Relaxed structures: I4/mcm Nb5Si3(110) on Pbcn Mo2C(010)

2 cells of Nb5Si3(110) on 3 of Mo2C(010), with [001] along [001]; the film is strained by +3.1% and −0.2% in the plane and −0.7% along its normal. The learned potential PET-MAD placed the film on the substrate, for up to three pairs of terminations. DFT then relaxed up to 6 Å on each side of the interface, with the rest of the substrate held and the rest of the film rigid, and the same atoms of each slab alone.

The interface (24 C, 48 Mo, 40 Nb and 24 Si atoms), relaxed in r2SCAN+rVV10:
136
Lattice="0 5.2073 0 -14.1628 0 0 0 0 38.4" pbc="T T F"
C -11.804 3.9 6.882
C -7.083 3.9 6.882
C -2.362 3.9 6.882
Mo -10.554 0.239 7.215
Mo -5.833 0.239 7.215
Mo -1.112 0.239 7.215
Mo -13.056 2.352 7.217
Mo -8.335 2.352 7.217
Mo -3.614 2.352 7.217
C -11.803 1.297 8.413
C -7.082 1.297 8.413
C -2.361 1.297 8.413
Mo -10.54 3.008 8.429
Mo -5.819 3.008 8.429
Mo -1.098 3.008 8.429
Mo -13.065 4.793 8.429
Mo -8.344 4.793 8.429
Mo -3.623 4.793 8.429
Mo -10.654 0.425 10.005
Mo -5.933 0.425 10.005
Mo -1.212 0.425 10.005
Mo -12.952 2.175 10.004
Mo -8.231 2.175 10.004
Mo -3.511 2.175 10.004
C -9.442 3.903 10.014
C -4.721 3.903 10.014
C 0 3.903 10.014
C -9.442 1.301 11.473
C -4.721 1.301 11.473
C 0 1.301 11.473
Mo -10.65 3.016 11.471
Mo -5.929 3.016 11.471
Mo -1.208 3.016 11.471
Mo -12.957 4.793 11.474
Mo -8.236 4.793 11.474
Mo -3.515 4.793 11.474
Mo -10.594 0.411 13.017
Mo -5.878 0.412 13.003
Mo -1.141 0.426 13.032
Mo -13.013 2.191 13.017
Mo -8.302 2.176 13.034
Mo -3.564 2.189 13.003
C -11.803 3.904 13.018
C -7.098 3.897 13.013
C -2.345 3.91 13.013
Mo -5.857 2.996 14.429
Mo -3.585 4.813 14.428
C -11.803 1.302 14.518
C -7.097 1.304 14.514
C -2.346 1.297 14.514
Mo -10.582 3.002 14.469
Mo -1.149 3.029 14.493
Mo -13.024 4.808 14.468
Mo -8.293 4.78 14.493
Mo -10.628 0.385 16.028
Mo -5.922 0.42 16.026
Mo -12.977 2.22 16.028
Mo -3.521 2.181 16.026
C -9.409 3.859 16.044
C -4.721 3.904 16
C -0.034 3.953 16.043
Mo -1.201 0.495 16.118
Mo -8.241 2.11 16.116
Mo -5.99 2.948 17.34
Mo -3.452 4.859 17.341
Mo -10.691 2.91 17.355
Mo -12.914 4.902 17.355
C -4.722 1.299 17.539
Mo -1.21 3.028 17.505
Mo -8.233 4.788 17.506
C -14.145 1.308 17.702
C -9.462 1.297 17.703
Nb -10.749 0.096 19.028
Nb -5.744 0.093 19.036
Nb -12.857 2.505 19.027
Nb -3.698 2.501 19.036
Nb -9.697 2.625 20.024
Si -1.21 2.669 19.982
Si -8.233 5.122 19.985
Nb -13.909 5.181 20.025
Nb -6.829 2.659 20.113
Nb -2.613 5.141 20.114
Si -11.803 1.3 21.114
Si -4.721 1.297 21.137
Si -11.803 3.904 21.079
Si -4.722 3.901 21.094
Nb -9.735 0.018 22.112
Nb -6.786 0.021 22.134
Nb -13.871 2.584 22.111
Nb -2.657 2.575 22.134
Si -8.282 2.617 22.29
Si -1.161 5.19 22.291
Nb -10.794 2.615 23.181
Nb -5.742 2.616 23.187
Nb -12.812 5.192 23.181
Nb -3.702 5.186 23.189
Nb -8.262 1.299 24.626
Nb -1.18 1.3 24.627
Si -13.026 2.603 24.627
Si -3.499 2.598 24.627
Nb -8.261 3.904 24.627
Nb -1.181 3.902 24.626
Si -10.581 5.202 24.627
Si -5.944 5.206 24.627
Nb -3.71 0 26.07
Nb -10.791 2.604 26.07
Nb -5.736 2.597 26.069
Nb -12.817 5.201 26.069
Si -8.263 2.6 26.938
Si -1.181 5.204 26.938
Nb -13.873 2.597 27.137
Nb -2.651 2.602 27.137
Nb -9.733 5.206 27.137
Nb -6.792 5.2 27.137
Si -11.803 1.298 28.18
Si -4.721 1.298 28.181
Si -11.803 3.901 28.181
Si -4.721 3.902 28.18
Nb -9.68 2.6 29.089
Nb -6.843 2.597 29.09
Nb -13.924 5.201 29.09
Nb -2.599 5.204 29.089
Si -1.182 2.597 29.299
Si -8.263 5.2 29.299
Nb -12.846 2.599 30.302
Nb -3.683 2.6 30.305
Nb -10.764 5.203 30.305
Nb -5.764 5.203 30.302
Nb -8.264 1.294 31.523
Nb -1.181 1.301 31.525
Nb -8.263 3.905 31.525
Nb -1.183 3.897 31.523
Si -10.546 2.602 31.572
Si -5.981 2.599 31.573
Si -13.063 5.203 31.573
Si -3.465 5.206 31.572

The strained slab of I4/mcm Nb5Si3(110) alone (40 Nb and 24 Si atoms), relaxed in r2SCAN+rVV10:
64
Lattice="0 5.2073 0 -14.1628 0 0 0 0 25.6" pbc="T T F"
Nb -10.948 0.005 6.59
Nb -5.569 0.003 6.59
Nb -12.651 2.607 6.59
Nb -3.867 2.609 6.59
Si -8.259 0.005 7.128
Si -1.177 2.608 7.128
Nb -13.84 0.005 7.58
Nb -2.677 0.004 7.58
Nb -9.759 2.608 7.58
Nb -6.759 2.609 7.58
Si -11.799 1.307 8.615
Si -4.718 1.306 8.614
Si -11.8 3.91 8.614
Si -4.718 3.91 8.615
Nb -9.686 0.004 9.481
Nb -6.831 0.004 9.481
Nb -13.913 2.608 9.481
Nb -2.605 2.608 9.481
Si -1.177 0.005 9.729
Si -8.259 2.609 9.729
Nb -12.822 0.004 10.638
Nb -3.696 0.005 10.638
Nb -10.777 2.608 10.638
Nb -5.741 2.608 10.638
Si -10.577 0.002 12.054
Si -5.941 0.006 12.054
Nb -8.259 1.306 12.053
Nb -1.176 1.308 12.054
Si -13.022 2.61 12.054
Si -3.496 2.605 12.054
Nb -8.258 3.911 12.054
Nb -1.177 3.91 12.053
Nb -12.814 0.001 13.497
Nb -3.706 0.007 13.497
Nb -10.788 2.611 13.497
Nb -5.732 2.604 13.497
Si -1.178 0.004 14.365
Si -8.259 2.607 14.365
Nb -9.729 0.006 14.564
Nb -6.788 0 14.565
Nb -13.87 2.604 14.565
Nb -2.648 2.609 14.564
Si -11.799 1.306 15.608
Si -4.718 1.305 15.609
Si -11.799 3.909 15.609
Si -4.718 3.909 15.608
Nb -13.921 0.001 16.517
Nb -2.595 0.004 16.516
Nb -9.677 2.607 16.516
Nb -6.84 2.604 16.517
Si -8.26 0 16.727
Si -1.179 2.604 16.727
Nb -10.761 0.003 17.732
Nb -5.761 0.003 17.729
Nb -12.842 2.606 17.729
Nb -3.679 2.607 17.732
Si -13.059 0.003 19.001
Si -3.461 0.006 18.999
Nb -8.261 1.301 18.951
Nb -1.178 1.308 18.953
Si -10.543 2.609 18.999
Si -5.978 2.606 19.001
Nb -8.259 3.912 18.953
Nb -1.179 3.905 18.951

The interface (24 C, 48 Mo, 40 Nb and 24 Si atoms), relaxed in r2SCAN+rVV10:
136
Lattice="0 5.2073 0 -14.1628 0 0 0 0 38.4" pbc="T T F"
C -11.803 1.304 6.897
C -7.083 1.304 6.897
C -2.362 1.304 6.897
Mo -10.823 3.021 7.119
Mo -6.102 3.021 7.119
Mo -1.382 3.021 7.119
Mo -12.772 4.79 7.12
Mo -8.051 4.79 7.12
Mo -3.33 4.79 7.12
C -14.161 3.905 8.427
C -9.44 3.905 8.427
C -4.719 3.905 8.427
Mo -10.652 0.409 8.491
Mo -5.931 0.409 8.491
Mo -1.21 0.409 8.491
Mo -12.954 2.192 8.492
Mo -8.233 2.192 8.492
Mo -3.513 2.192 8.492
Mo -10.64 3.012 9.945
Mo -5.919 3.012 9.945
Mo -1.198 3.012 9.945
Mo -12.967 4.797 9.947
Mo -8.246 4.797 9.947
Mo -3.526 4.797 9.947
C -9.443 1.301 9.973
C -4.722 1.301 9.973
C -0.001 1.301 9.973
Mo -10.597 0.409 11.491
Mo -5.876 0.409 11.491
Mo -1.155 0.409 11.491
Mo -13.008 2.193 11.491
Mo -8.287 2.193 11.491
Mo -3.566 2.193 11.491
C -11.802 3.904 11.483
C -7.081 3.904 11.483
C -2.36 3.904 11.483
Mo -1.152 3.01 12.947
Mo -13.011 4.799 12.947
C -11.792 1.3 12.958
C -7.081 1.301 12.979
C -2.371 1.302 12.958
Mo -10.609 3.03 12.983
Mo -5.884 3.016 12.98
Mo -8.279 4.793 12.979
Mo -3.554 4.779 12.983
Mo -10.658 0.439 14.527
Mo -5.912 0.389 14.505
Mo -1.21 0.394 14.486
Mo -12.953 2.208 14.486
Mo -8.251 2.213 14.505
Mo -3.505 2.162 14.528
C -9.46 3.923 14.51
C -4.703 3.886 14.511
C 0 3.904 14.49
C 0 1.301 15.931
C -9.485 1.334 16.012
C -4.678 1.267 16.012
Mo -5.889 3 16.006
Mo -1.203 3.003 15.962
Mo -12.96 4.806 15.961
Mo -8.274 4.809 16.006
Mo -10.649 3.093 16.061
Mo -3.514 4.717 16.061
Mo -1.19 0.339 17.376
Mo -5.895 0.364 17.425
Mo -8.268 2.236 17.425
Mo -12.971 2.262 17.376
Mo -10.678 0.493 17.542
Mo -3.486 2.111 17.542
C -7.081 3.904 17.544
C -11.813 3.929 17.678
C -2.349 3.88 17.679
Nb -6.026 2.72 19.034
Nb -1.018 2.731 18.991
Nb -13.145 5.075 18.991
Nb -8.137 5.086 19.034
Nb -2.11 0.031 20.018
Si -10.609 0.067 19.983
Si -3.554 2.527 19.985
Nb -12.052 2.566 20.019
Nb -4.976 0.069 20.079
Nb -9.187 2.528 20.079
Si -7.081 1.299 21.082
Si 0 1.299 21.059
Si -7.082 3.903 21.137
Si 0 3.903 21.114
Nb -5.016 2.624 22.125
Nb -2.058 2.623 22.108
Nb -12.105 5.182 22.108
Nb -9.147 5.182 22.125
Si -3.522 0.017 22.279
Si -10.641 2.582 22.279
Nb -6.062 0.018 23.181
Nb -1.008 0.014 23.177
Nb -13.155 2.584 23.177
Nb -8.101 2.58 23.181
Nb -10.622 1.298 24.618
Nb -3.539 1.3 24.619
Si -5.859 2.598 24.619
Si -1.223 2.602 24.619
Nb -10.621 3.904 24.619
Nb -3.54 3.902 24.618
Si -12.941 5.201 24.619
Si -8.304 5.206 24.619
Nb -6.069 0 26.062
Nb -13.151 2.603 26.062
Nb -8.095 2.597 26.061
Nb -1.014 5.2 26.061
Si -10.622 2.6 26.93
Si -3.541 5.203 26.93
Nb -5.011 2.602 27.129
Nb -2.07 2.596 27.129
Nb -12.092 5.205 27.129
Nb -9.151 5.2 27.129
Si -7.081 1.298 28.174
Si 0 1.298 28.173
Si -7.081 3.902 28.173
Si 0 3.901 28.174
Nb -12.04 2.6 29.081
Nb -9.203 2.597 29.082
Nb -4.959 5.203 29.081
Nb -2.121 5.2 29.082
Si -3.542 2.596 29.291
Si -10.623 5.2 29.291
Nb -6.042 2.599 30.297
Nb -1.042 2.599 30.294
Nb -13.124 5.203 30.297
Nb -8.124 5.202 30.294
Nb -10.624 1.293 31.516
Nb -3.541 1.301 31.518
Nb -10.622 3.905 31.518
Nb -3.543 3.897 31.516
Si -12.906 2.602 31.564
Si -8.341 2.599 31.566
Si -5.824 5.205 31.564
Si -1.26 5.202 31.566

The interface (24 C, 48 Mo, 40 Nb and 24 Si atoms), relaxed in r2SCAN+rVV10:
136
Lattice="0 5.2073 0 -14.1628 0 0 0 0 38.4" pbc="T T F"
C -11.804 3.9 6.825
C -7.083 3.9 6.825
C -2.362 3.9 6.825
Mo -10.554 0.239 7.158
Mo -5.833 0.239 7.158
Mo -1.112 0.239 7.158
Mo -13.056 2.352 7.16
Mo -8.335 2.352 7.16
Mo -3.614 2.352 7.16
C -11.803 1.297 8.356
C -7.082 1.297 8.356
C -2.361 1.297 8.356
Mo -10.54 3.008 8.372
Mo -5.819 3.008 8.372
Mo -1.098 3.008 8.372
Mo -13.065 4.793 8.371
Mo -8.344 4.793 8.371
Mo -3.623 4.793 8.371
Mo -10.654 0.425 9.948
Mo -5.933 0.425 9.948
Mo -1.212 0.425 9.948
Mo -12.952 2.175 9.947
Mo -8.231 2.175 9.947
Mo -3.511 2.175 9.947
C -9.442 3.903 9.956
C -4.721 3.903 9.956
C 0 3.903 9.956
C -9.442 1.301 11.416
C -4.721 1.301 11.416
C 0 1.301 11.416
Mo -10.65 3.016 11.414
Mo -5.929 3.016 11.414
Mo -1.208 3.016 11.414
Mo -12.957 4.793 11.416
Mo -8.236 4.793 11.416
Mo -3.515 4.793 11.416
Mo -5.883 0.408 12.946
Mo -13.002 2.198 12.946
Mo -10.576 0.414 12.987
Mo -1.148 0.42 12.97
Mo -8.308 2.191 12.985
Mo -3.572 2.185 12.969
C -11.783 3.913 12.957
C -7.099 3.899 12.956
C -2.359 3.906 12.956
Mo -5.828 2.989 14.333
Mo -13.053 4.825 14.336
C -11.799 1.308 14.437
C -7.087 1.302 14.437
Mo -1.129 2.991 14.395
Mo -3.586 4.828 14.393
C -2.357 1.305 14.469
Mo -10.601 3.043 14.462
Mo -8.285 4.775 14.454
Mo -5.899 0.424 15.942
Mo -12.984 2.186 15.945
Mo -10.596 0.443 15.96
Mo -1.252 0.373 16.025
Mo -8.284 2.168 15.966
Mo -3.466 2.24 16.018
C -9.438 3.91 16.033
C -0.091 3.857 15.974
C -4.625 3.961 15.969
Mo -12.833 4.849 17.05
Mo -6.041 2.974 17.054
C -0.001 1.205 17.448
C -4.721 1.405 17.43
Mo -10.593 2.955 17.55
Mo -8.273 4.867 17.534
C -9.44 1.302 17.575
Mo -1.121 2.918 17.574
Mo -3.589 4.913 17.559
Si -10.613 0.036 18.95
Si -8.224 2.626 18.965
Si -1.233 5.085 19.018
Si -3.442 2.804 19.059
Nb -5.845 1.274 19.237
Nb -12.995 1.383 19.227
Nb -5.893 3.912 19.397
Nb -12.944 3.953 19.402
Nb -8.41 0.044 20.543
Nb -10.422 2.615 20.542
Nb -3.339 0.052 20.572
Nb -1.328 2.625 20.578
Nb -11.475 0.043 21.606
Nb -0.279 0.048 21.622
Si -5.883 0.079 21.553
Si -12.948 2.571 21.551
Nb -7.356 2.62 21.612
Nb -4.392 2.619 21.633
Si -9.416 3.936 22.643
Si -9.416 1.332 22.652
Si -2.333 1.334 22.674
Si -2.335 3.94 22.652
Nb -7.343 0.026 23.697
Nb -4.411 0.019 23.696
Nb -11.489 2.64 23.697
Nb -0.256 2.652 23.695
Si -12.954 0.025 23.844
Si -5.878 2.644 23.848
Nb -10.429 0.029 24.746
Nb -1.322 0.035 24.745
Nb -8.403 2.639 24.745
Nb -3.347 2.632 24.746
Si -8.193 0.029 26.188
Si -3.557 0.033 26.188
Nb -12.955 1.335 26.188
Nb -5.874 1.333 26.188
Si -10.638 2.637 26.188
Si -1.112 2.632 26.188
Nb -12.956 3.937 26.188
Nb -5.873 3.938 26.188
Nb -10.453 0.027 27.583
Nb -1.296 0.029 27.583
Nb -8.377 2.633 27.583
Nb -3.372 2.631 27.583
Si -12.956 0.03 28.47
Si -5.875 2.633 28.47
Nb -7.303 0.03 28.739
Nb -4.444 0.027 28.737
Nb -11.525 2.63 28.737
Nb -0.222 2.633 28.739
Si -9.413 1.331 29.609
Si -2.334 1.33 29.613
Si -9.415 3.933 29.613
Si -2.332 3.935 29.609
Nb -11.455 0.029 30.637
Nb -0.291 0.03 30.635
Nb -7.372 2.634 30.635
Nb -4.374 2.633 30.637
Si -5.875 0.031 31.092
Si -12.957 2.635 31.092
Nb -8.58 0.03 31.642
Nb -3.173 0.02 31.643
Nb -10.254 2.623 31.643
Nb -1.499 2.633 31.642

The strained slab of I4/mcm Nb5Si3(110) alone (40 Nb and 24 Si atoms), relaxed in r2SCAN+rVV10:
64
Lattice="0 5.2073 0 -14.1628 0 0 0 0 25.6" pbc="T T F"
Si -10.672 0.068 6.609
Si -1.038 0.068 6.609
Nb -5.854 1.347 6.625
Nb -12.936 1.393 6.629
Si -8.119 2.671 6.609
Si -3.591 2.671 6.609
Nb -12.936 3.951 6.625
Nb -5.855 3.996 6.629
Nb -8.349 0.069 7.842
Nb -3.359 0.068 7.842
Nb -10.441 2.671 7.842
Nb -1.268 2.673 7.841
Si -5.854 0.07 8.883
Si -12.935 2.674 8.883
Nb -11.536 0.068 9.087
Nb -0.172 0.068 9.087
Nb -7.254 2.671 9.087
Nb -4.455 2.672 9.087
Si -9.395 1.37 9.973
Si -2.313 1.37 9.972
Si -9.395 3.974 9.972
Si -2.313 3.974 9.973
Nb -7.338 0.068 11.029
Nb -4.371 0.068 11.029
Nb -11.452 2.671 11.029
Nb -0.256 2.672 11.029
Si -12.936 0.069 11.259
Si -5.854 2.673 11.259
Nb -10.408 0.066 12.095
Nb -1.301 0.072 12.095
Nb -8.382 2.676 12.095
Nb -3.327 2.669 12.095
Si -8.172 0.066 13.537
Si -3.536 0.07 13.538
Nb -12.934 1.372 13.537
Nb -5.854 1.37 13.537
Si -10.617 2.674 13.538
Si -1.091 2.669 13.537
Nb -12.935 3.974 13.537
Nb -5.853 3.975 13.537
Nb -10.432 0.064 14.932
Nb -1.275 0.067 14.933
Nb -8.356 2.67 14.933
Nb -3.351 2.668 14.932
Si -12.936 0.067 15.819
Si -5.854 2.67 15.819
Nb -7.283 0.067 16.088
Nb -4.423 0.064 16.086
Nb -11.505 2.667 16.086
Nb -0.201 2.67 16.088
Si -9.393 1.368 16.958
Si -2.313 1.367 16.962
Si -9.395 3.97 16.962
Si -2.311 3.972 16.958
Nb -11.434 0.066 17.987
Nb -0.27 0.068 17.985
Nb -7.351 2.671 17.985
Nb -4.353 2.67 17.987
Si -5.855 0.068 18.441
Si -12.936 2.672 18.441
Nb -8.559 0.067 18.991
Nb -3.152 0.057 18.992
Nb -10.233 2.66 18.992
Nb -1.478 2.67 18.991
